Relaxed structures: Pm-3n Mo3Si(100) on P63/mcm Ti5Si3(10-10)

3 cells of Mo3Si(100) on 2 of Ti5Si3(10-10), with [010] along [0001]; the film is strained by +4.5% and +1.6% in the plane and −1.1% along its normal. The learned potential PET-MAD placed the film on the substrate, for up to three pairs of terminations. DFT then relaxed up to 6 Å on each side of the interface, with the rest of the substrate held and the rest of the film rigid, and the same atoms of each slab alone.

The interface (45 Mo, 39 Si and 40 Ti atoms), relaxed in r2SCAN+rVV10:
124
Lattice="5.1035 0 0 0 14.8799 0 0 0 38.4" pbc="T T F"
Si 1.265 2.916 7.682
Si 3.837 4.53 7.683
Si 1.265 10.356 7.682
Si 3.837 11.97 7.683
Ti 3.82 1.917 7.786
Ti 1.281 5.529 7.785
Ti 3.82 9.357 7.786
Ti 1.281 12.969 7.785
Ti 1.275 0.944 9.265
Ti 3.829 6.496 9.265
Ti 1.275 8.384 9.265
Ti 3.829 13.936 9.265
Ti 0 3.72 9.834
Ti 2.552 3.721 9.826
Ti 0 11.16 9.834
Ti 2.552 11.161 9.826
Si 3.826 1.449 10.216
Si 1.276 5.991 10.215
Si 3.826 8.889 10.216
Si 1.276 13.431 10.215
Si 1.278 2.254 11.591
Si 3.828 5.185 11.592
Si 1.278 9.694 11.591
Si 3.828 12.625 11.592
Ti 0 0 11.983
Ti 2.552 0 11.982
Ti 0 7.44 11.983
Ti 2.552 7.44 11.982
Ti 3.828 2.79 12.5
Ti 1.276 4.65 12.5
Ti 3.828 10.23 12.5
Ti 1.276 12.09 12.5
Si 3.832 0.793 14.125
Ti 1.265 1.86 14.133
Ti 3.867 5.578 14.126
Si 1.337 6.649 14.115
Si 3.771 8.245 14.109
Ti 1.234 9.318 14.125
Ti 3.833 12.998 14.122
Si 1.264 14.069 14.117
Ti 1.325 4.595 15.62
Ti 3.812 2.834 15.662
Ti 3.748 10.201 15.734
Ti 1.282 12.055 15.692
Ti 5.093 7.447 16.183
Ti 2.532 14.836 16.238
Ti 2.566 7.521 16.311
Ti 5.103 14.844 16.294
Si 3.844 12.574 16.637
Si 1.269 2.275 16.687
Si 3.919 5.196 16.693
Si 1.09 9.679 16.672
Si 1.181 5.912 17.762
Si 3.721 1.528 17.872
Si 3.994 8.861 18.105
Si 1.366 13.341 18.051
Ti 2.58 10.956 18.223
Ti 2.571 3.846 18.459
Ti 0.017 3.68 18.701
Ti 0.025 11.173 18.677
Ti 1.071 0.9 18.898
Ti 3.875 13.998 18.881
Ti 1.319 8.337 19.031
Ti 3.897 6.496 19.054
Mo 1.514 5.945 20.114
Mo 3.122 1.923 20.203
Mo 2.515 12.199 20.225
Mo 3.904 9.694 21.053
Si 0 12.171 21.223
Si 0.336 2.027 21.293
Mo 4.136 4.571 21.275
Mo 1.364 9.847 21.304
Si 0.011 7.426 21.363
Mo 1.564 14.513 21.376
Mo 1.644 4.178 21.543
Mo 4.154 14.591 21.497
Mo 2.694 7.169 22.23
Mo 2.881 2.059 22.619
Mo 2.77 12.083 22.602
Si 2.763 9.569 23.63
Si 2.854 4.705 23.741
Mo 0.23 5.872 23.678
Mo 0.206 8.391 23.712
Mo 0.183 10.854 23.693
Mo 0.251 0.888 23.78
Mo 0.227 3.366 23.763
Mo 0.238 13.297 23.757
Si 2.76 14.523 23.773
Mo 2.76 7.141 24.782
Mo 2.786 2.16 24.959
Mo 2.793 12.031 24.954
Si 0.229 2.147 26.106
Mo 1.507 4.627 26.106
Mo 4.053 4.627 26.106
Si 0.229 7.107 26.106
Mo 1.507 9.587 26.106
Mo 4.053 9.587 26.106
Si 0.229 12.067 26.106
Mo 1.507 14.547 26.106
Mo 4.053 14.547 26.106
Mo 2.78 2.147 27.352
Mo 2.78 7.107 27.352
Mo 2.78 12.067 27.352
Mo 0.229 0.913 28.448
Mo 0.229 3.384 28.449
Si 2.781 4.629 28.439
Mo 0.229 5.873 28.448
Mo 0.229 8.344 28.449
Si 2.781 9.589 28.439
Mo 0.229 10.832 28.448
Mo 0.229 13.304 28.449
Si 2.781 14.549 28.439
Mo 2.781 2.145 29.883
Mo 2.781 7.105 29.883
Mo 2.781 12.065 29.883
Mo 1.463 4.628 30.635
Mo 4.103 4.622 30.634
Mo 1.463 9.588 30.635
Mo 4.103 9.582 30.634
Mo 1.463 14.548 30.635
Mo 4.103 14.542 30.634
Si 0.227 2.147 30.786
Si 0.227 7.107 30.786
Si 0.227 12.067 30.786

The strained slab of Pm-3n Mo3Si(100) alone (45 Mo and 15 Si atoms), relaxed in r2SCAN+rVV10:
60
Lattice="5.1035 0 0 0 14.8799 0 0 0 24" pbc="T T F"
Mo 2.777 2.049 6.749
Mo 2.777 7.141 6.752
Mo 2.776 12.089 6.754
Si 0.223 2.14 7.695
Si 0.223 7.1 7.688
Si 0.222 12.052 7.694
Mo 1.484 4.62 7.88
Mo 4.061 4.62 7.88
Mo 1.492 9.578 7.872
Mo 4.054 9.578 7.872
Mo 1.489 14.533 7.874
Mo 4.055 14.534 7.872
Mo 2.772 2.138 9.016
Mo 2.772 7.095 9.019
Mo 2.772 12.059 9.023
Mo 0.221 0.905 10.19
Mo 0.221 3.368 10.184
Si 2.773 4.617 10.202
Mo 0.221 5.868 10.189
Mo 0.22 8.329 10.189
Si 2.772 9.575 10.203
Mo 0.22 10.826 10.188
Mo 0.221 13.287 10.192
Si 2.773 14.54 10.205
Mo 2.773 2.14 11.449
Mo 2.773 7.095 11.451
Mo 2.773 12.056 11.45
Si 0.221 2.137 12.599
Mo 1.499 4.617 12.599
Mo 4.045 4.617 12.598
Si 0.221 7.097 12.599
Mo 1.499 9.577 12.599
Mo 4.045 9.577 12.598
Si 0.221 12.057 12.599
Mo 1.499 14.537 12.599
Mo 4.045 14.537 12.598
Mo 2.772 2.137 13.844
Mo 2.772 7.097 13.844
Mo 2.772 12.057 13.844
Mo 0.221 0.903 14.94
Mo 0.222 3.374 14.941
Si 2.773 4.619 14.932
Mo 0.221 5.863 14.94
Mo 0.222 8.334 14.941
Si 2.773 9.579 14.932
Mo 0.221 10.823 14.94
Mo 0.222 13.294 14.941
Si 2.773 14.539 14.932
Mo 2.773 2.135 16.376
Mo 2.773 7.095 16.376
Mo 2.773 12.055 16.376
Mo 1.455 4.618 17.127
Mo 4.095 4.613 17.127
Mo 1.455 9.578 17.127
Mo 4.095 9.573 17.127
Mo 1.455 14.538 17.127
Mo 4.095 14.533 17.127
Si 0.219 2.137 17.279
Si 0.219 7.097 17.279
Si 0.219 12.057 17.279

The interface (45 Mo, 39 Si and 40 Ti atoms), relaxed in r2SCAN+rVV10:
124
Lattice="5.1035 0 0 0 14.8799 0 0 0 38.4" pbc="T T F"
Si 1.276 2.251 7.294
Si 3.826 5.204 7.293
Si 1.276 9.691 7.294
Si 3.826 12.644 7.293
Ti 0 0.006 7.662
Ti 2.55 0.009 7.665
Ti 0 7.446 7.662
Ti 2.55 7.449 7.665
Ti 1.278 4.681 8.136
Ti 1.278 12.121 8.136
Ti 3.833 2.777 8.152
Ti 3.833 10.217 8.152
Si 3.83 0.818 9.796
Ti 1.277 1.898 9.831
Ti 3.825 5.544 9.831
Si 1.274 6.625 9.794
Si 3.83 8.258 9.796
Ti 1.277 9.338 9.831
Ti 3.825 12.984 9.831
Si 1.274 14.065 9.794
Ti 3.826 2.793 11.411
Ti 1.274 4.647 11.409
Ti 3.826 10.233 11.411
Ti 1.274 12.087 11.409
Ti 0.001 0 11.939
Ti 2.552 0.001 11.938
Ti 0.001 7.44 11.939
Ti 2.552 7.441 11.938
Si 1.276 2.261 12.32
Si 3.828 5.179 12.32
Si 1.276 9.701 12.32
Si 3.828 12.619 12.32
Si 3.828 1.459 13.709
Si 1.276 5.981 13.709
Si 3.828 8.899 13.709
Si 1.276 13.421 13.709
Ti 5.103 3.72 14.068
Ti 5.103 11.16 14.075
Ti 2.551 3.72 14.166
Ti 2.551 11.16 14.193
Ti 1.266 0.924 14.613
Ti 3.837 6.516 14.614
Ti 1.256 8.37 14.611
Ti 3.847 13.95 14.612
Ti 3.786 1.798 16.24
Si 1.146 2.89 16.24
Si 3.956 4.549 16.24
Ti 1.315 5.64 16.24
Ti 3.744 9.25 16.181
Ti 1.357 13.069 16.181
Si 1.077 10.34 16.254
Si 4.024 11.979 16.254
Ti 1.24 8.467 18.011
Ti 3.858 13.85 18.013
Ti 1.334 1.058 18.062
Ti 3.766 6.379 18.064
Ti 2.55 11.159 18.106
Ti 2.55 3.719 18.17
Ti 5.102 3.719 18.486
Si 3.734 8.868 18.612
Si 1.364 13.449 18.612
Si 3.865 1.416 18.772
Si 1.234 6.022 18.771
Ti 5.101 11.158 18.965
Mo 2.574 7.469 20.506
Si 0.084 8.766 20.543
Si 5.014 13.549 20.543
Mo 2.523 14.847 20.506
Mo 2.467 2.501 20.597
Mo 2.629 4.934 20.597
Mo 2.517 9.939 20.559
Mo 2.58 12.377 20.559
Si 5.1 3.718 20.878
Mo 5.056 1.19 21.236
Mo 0.041 6.246 21.236
Mo 5.1 11.158 21.588
Si 2.547 1.226 22.867
Si 2.55 6.209 22.867
Mo 1.293 8.662 22.889
Mo 3.851 8.66 22.876
Si 2.548 11.158 22.903
Mo 1.246 13.655 22.876
Mo 3.804 13.653 22.889
Mo 1.293 3.711 22.965
Mo 3.803 3.725 22.965
Mo 5.095 1.235 23.942
Mo 0.002 6.2 23.942
Mo 5.1 11.158 24.019
Mo 2.548 0.002 25.241
Mo 2.547 2.474 25.241
Si 5.1 3.718 25.241
Mo 2.548 4.962 25.241
Mo 2.547 7.433 25.241
Si 5.1 8.677 25.241
Mo 2.548 9.922 25.241
Mo 2.547 12.393 25.241
Si 5.1 13.637 25.241
Mo 5.102 1.236 26.412
Mo 5.102 6.196 26.412
Mo 5.102 11.156 26.412
Si 2.551 1.241 27.64
Mo 1.262 3.719 27.641
Mo 3.835 3.716 27.642
Si 2.551 6.201 27.64
Mo 1.262 8.679 27.641
Mo 3.835 8.676 27.642
Si 2.551 11.161 27.64
Mo 1.262 13.639 27.641
Mo 3.835 13.636 27.642
Mo 0.001 1.239 28.878
Mo 0.001 6.199 28.878
Mo 0.001 11.159 28.878
Mo 2.553 2.483 29.971
Mo 2.553 4.953 29.967
Mo 2.553 7.443 29.971
Mo 2.553 9.913 29.967
Mo 2.553 12.403 29.971
Mo 2.553 14.873 29.967
Si 5.103 3.719 30.142
Si 5.103 8.679 30.142
Si 5.103 13.639 30.142
Mo 5.099 1.233 31.14
Mo 5.099 6.193 31.14
Mo 5.099 11.153 31.14

The strained slab of Pm-3n Mo3Si(100) alone (45 Mo and 15 Si atoms), relaxed in r2SCAN+rVV10:
60
Lattice="5.1035 0 0 0 14.8799 0 0 0 24" pbc="T T F"
Si 5.095 3.715 6.681
Si 5.095 8.675 6.681
Si 5.095 13.635 6.681
Mo 2.543 2.526 6.815
Mo 2.543 4.905 6.815
Mo 2.543 7.485 6.815
Mo 2.543 9.865 6.815
Mo 2.543 12.445 6.815
Mo 2.543 14.825 6.815
Mo 5.095 1.235 7.554
Mo 5.095 6.195 7.554
Mo 5.095 11.155 7.554
Si 2.542 1.235 9.027
Mo 1.258 3.715 9.043
Mo 3.826 3.715 9.043
Si 2.542 6.195 9.027
Mo 1.258 8.675 9.043
Mo 3.826 8.675 9.043
Si 2.542 11.155 9.027
Mo 1.258 13.635 9.043
Mo 3.826 13.635 9.043
Mo 5.094 1.235 10.102
Mo 5.094 6.195 10.102
Mo 5.094 11.155 10.102
Mo 2.542 0 11.388
Mo 2.541 2.471 11.388
Si 5.094 3.715 11.388
Mo 2.542 4.96 11.388
Mo 2.541 7.431 11.388
Si 5.094 8.675 11.388
Mo 2.542 9.92 11.388
Mo 2.541 12.391 11.388
Si 5.094 13.635 11.388
Mo 5.096 1.234 12.559
Mo 5.096 6.194 12.559
Mo 5.096 11.154 12.559
Si 2.545 1.239 13.787
Mo 1.256 3.717 13.788
Mo 3.829 3.714 13.789
Si 2.545 6.199 13.787
Mo 1.256 8.676 13.788
Mo 3.829 8.674 13.789
Si 2.545 11.159 13.787
Mo 1.256 13.636 13.788
Mo 3.829 13.634 13.789
Mo 5.098 1.236 15.024
Mo 5.098 6.196 15.024
Mo 5.098 11.156 15.024
Mo 2.547 2.48 16.118
Mo 2.547 4.95 16.114
Mo 2.547 7.44 16.118
Mo 2.547 9.91 16.114
Mo 2.547 12.4 16.118
Mo 2.547 14.87 16.114
Si 5.097 3.717 16.288
Si 5.097 8.677 16.288
Si 5.097 13.637 16.288
Mo 5.093 1.231 17.286
Mo 5.093 6.191 17.286
Mo 5.093 11.151 17.286

The interface (45 Mo, 39 Si and 40 Ti atoms), relaxed in r2SCAN+rVV10:
124
Lattice="5.1035 0 0 0 14.8799 0 0 0 38.4" pbc="T T F"
Si 1.265 2.916 7.406
Si 3.837 4.53 7.407
Si 1.265 10.356 7.406
Si 3.837 11.97 7.407
Ti 3.82 1.917 7.509
Ti 1.281 5.529 7.509
Ti 3.82 9.357 7.509
Ti 1.281 12.969 7.509
Ti 1.275 0.944 8.989
Ti 3.829 6.496 8.989
Ti 1.275 8.384 8.989
Ti 3.829 13.936 8.989
Ti 2.552 3.721 9.55
Ti 2.552 11.161 9.55
Ti 0 3.72 9.558
Ti 0 11.16 9.558
Si 3.826 1.449 9.939
Si 1.276 5.991 9.938
Si 3.826 8.889 9.939
Si 1.276 13.431 9.938
Si 1.278 2.254 11.315
Si 3.828 5.185 11.316
Si 1.278 9.694 11.315
Si 3.828 12.625 11.316
Ti 0 0 11.707
Ti 2.552 0 11.706
Ti 0 7.44 11.707
Ti 2.552 7.44 11.706
Ti 3.828 2.79 12.223
Ti 1.276 4.65 12.223
Ti 3.828 10.23 12.223
Ti 1.276 12.09 12.223
Si 3.855 0.786 13.839
Ti 1.3 1.865 13.829
Ti 3.835 5.578 13.831
Si 1.268 6.657 13.831
Si 3.821 8.254 13.845
Ti 1.278 9.328 13.855
Ti 3.846 12.994 13.88
Si 1.29 14.073 13.854
Ti 3.878 2.805 15.374
Ti 1.332 4.669 15.398
Ti 3.875 10.246 15.463
Ti 1.328 12.094 15.479
Ti 0.048 0.027 16.013
Ti 2.59 0.004 15.985
Ti 2.536 7.397 15.98
Ti 5.081 7.478 15.986
Si 1.33 2.346 16.308
Si 3.917 5.132 16.336
Si 1.358 9.722 16.38
Si 3.892 12.634 16.457
Si 3.838 1.532 17.669
Si 1.203 5.944 17.714
Si 3.66 8.889 17.781
Si 1.346 13.42 17.778
Ti 2.61 3.769 18.224
Ti 0.089 11.132 18.245
Ti 0.055 3.713 18.298
Ti 2.623 11.189 18.268
Ti 1.262 1.018 18.438
Ti 3.724 6.404 18.495
Ti 1.01 8.337 18.562
Ti 3.93 14.063 18.802
Si 4.155 1.949 20.304
Mo 1.568 5.671 20.294
Mo 1.544 13.077 20.344
Si 4.09 11.972 20.468
Mo 1.547 3.111 20.594
Mo 1.627 10.647 20.633
Mo 1.682 0.676 20.732
Si 4.522 7.081 20.683
Mo 2.01 8.14 20.738
Mo 4.132 4.463 21.137
Mo 4.347 9.518 21.314
Mo 4.154 14.394 21.456
Mo 0.358 2.02 22.831
Mo 2.962 2.022 22.844
Si 1.716 4.525 22.795
Mo 0.379 11.936 22.831
Mo 2.93 11.92 22.822
Mo 0.483 6.929 22.89
Mo 3.019 6.934 22.864
Si 1.636 9.456 22.905
Si 1.648 14.324 22.867
Mo 4.248 4.463 23.873
Mo 4.217 9.446 23.902
Mo 4.217 14.413 23.942
Mo 1.682 0.75 25.192
Si 4.235 1.994 25.192
Mo 1.683 3.239 25.192
Mo 1.682 5.71 25.192
Si 4.235 6.954 25.192
Mo 1.683 8.199 25.192
Mo 1.682 10.67 25.192
Si 4.235 11.914 25.192
Mo 1.683 13.159 25.192
Mo 4.236 4.473 26.363
Mo 4.236 9.433 26.363
Mo 4.236 14.393 26.363
Mo 0.396 1.996 27.592
Mo 2.97 1.993 27.593
Si 1.686 4.478 27.591
Mo 0.396 6.956 27.592
Mo 2.97 6.953 27.593
Si 1.686 9.438 27.591
Mo 0.396 11.916 27.592
Mo 2.97 11.913 27.593
Si 1.686 14.398 27.591
Mo 4.239 4.475 28.828
Mo 4.239 9.435 28.828
Mo 4.239 14.395 28.828
Mo 1.688 0.76 29.922
Mo 1.687 3.23 29.918
Mo 1.688 5.72 29.922
Mo 1.687 8.19 29.918
Mo 1.688 10.68 29.922
Mo 1.687 13.149 29.918
Si 4.237 1.996 30.093
Si 4.237 6.956 30.093
Si 4.237 11.916 30.093
Mo 4.234 4.47 31.09
Mo 4.234 9.43 31.09
Mo 4.234 14.39 31.09
